Relaxed crystal structures

LiMnO2 (I41/a), relaxed in r2SCAN:
{"group": "I4_1/a", "origin": 2, "cell": {"a": 6.059, "c": 7.928}, "sites": [["Mn", "8c", 0, 0, 0], ["Li", "8d", 0, 0, 0.5], ["O", "16f", 0.2388, 0.2779, 0.0111]]}

ZnMn2O4 (I41/a), relaxed in r2SCAN+U:
{"group": "I4_1/a", "origin": 2, "cell": {"a": 6.098, "c": 8.069}, "sites": [["Mn", "8c", 0, 0, 0], ["Zn", "4b", 0, 0.25, 0.625], ["O", "16f", 0.2338, 0.275, 0.0141]]}
